Relaxed structures: Cu(001) on TaC(110) (rock salt structure)

The metal film is strained to fit the substrate, and the learned potential PET-MAD placed it. DFT then relaxed the substrate's upper half and the film's two nearest planes, with the rest of the film rigid.

The substrate's slab alone (24 C and 24 Ta atoms), relaxed in r2SCAN+rVV10:
48
Lattice="3.1496 4.4543 0 -9.4489 4.4543 0 0 0 26.3386" pbc="T T F"
C -3.149 2.229 5.5
C 0 2.229 5.5
C -6.299 6.683 5.5
C -3.149 6.683 5.5
Ta 0 0.002 5.689
Ta -6.299 4.457 5.689
Ta -3.149 4.457 5.689
Ta 0 4.457 5.689
Ta -4.724 2.229 6.974
Ta -1.574 2.229 6.974
Ta 1.575 2.229 6.974
Ta -4.724 6.683 6.974
C -7.874 4.456 7.067
C -4.724 4.456 7.067
C -1.574 4.456 7.067
C 1.575 4.456 7.067
Ta 0 0 8.652
C -3.15 2.227 8.652
C 0 2.227 8.652
Ta -6.299 4.454 8.652
Ta -3.15 4.454 8.652
Ta 0 4.454 8.652
C -6.299 6.681 8.652
C -3.15 6.681 8.652
C -7.874 4.454 10.229
C -4.724 4.454 10.229
C -1.575 4.454 10.229
C 1.575 4.454 10.229
Ta -1.575 2.226 10.256
Ta 1.575 2.226 10.256
Ta -4.725 6.681 10.256
Ta -1.575 6.681 10.256
C -3.15 2.227 11.826
C 0 2.227 11.826
C -6.299 6.681 11.826
C -3.15 6.681 11.826
Ta 0 0 11.915
Ta -6.299 4.455 11.915
Ta -3.15 4.455 11.915
Ta 0 4.455 11.915
Ta -4.725 2.227 13.204
Ta -1.575 2.227 13.204
Ta 1.575 2.227 13.204
Ta -4.725 6.682 13.204
C -7.874 4.454 13.392
C -4.725 4.454 13.392
C -1.575 4.454 13.392
C 1.575 4.454 13.392

The strained film alone (36 Cu atoms), relaxed in r2SCAN+rVV10:
36
Lattice="3.1496 4.4543 0 -9.4489 4.4543 0 0 0 26.3386" pbc="T T F"
Cu -0.875 1.384 15.49
Cu -3.325 1.879 15.49
Cu 1.924 3.364 15.49
Cu -0.525 3.859 15.49
Cu -2.975 4.354 15.49
Cu -5.425 4.849 15.49
Cu -7.875 5.343 15.49
Cu -2.625 6.828 15.49
Cu -5.075 7.323 15.49
Cu 0.523 2.375 17.256
Cu -1.927 2.87 17.256
Cu -4.376 3.365 17.256
Cu -6.826 3.86 17.256
Cu 0.873 4.85 17.256
Cu -1.577 5.345 17.256
Cu -4.026 5.84 17.256
Cu -6.476 6.334 17.256
Cu -6.126 8.809 17.256
Cu -0.878 1.387 19.093
Cu -3.327 1.882 19.093
Cu 1.922 3.367 19.093
Cu -0.528 3.861 19.093
Cu -2.977 4.356 19.093
Cu -5.427 4.851 19.093
Cu -7.877 5.346 19.093
Cu -2.627 6.831 19.093
Cu -5.077 7.326 19.093
Cu 0.522 2.377 20.873
Cu -1.927 2.872 20.873
Cu -4.377 3.367 20.873
Cu -6.827 3.862 20.873
Cu 0.872 4.851 20.873
Cu -1.578 5.346 20.873
Cu -4.027 5.841 20.873
Cu -6.477 6.336 20.873
Cu -6.127 8.811 20.873
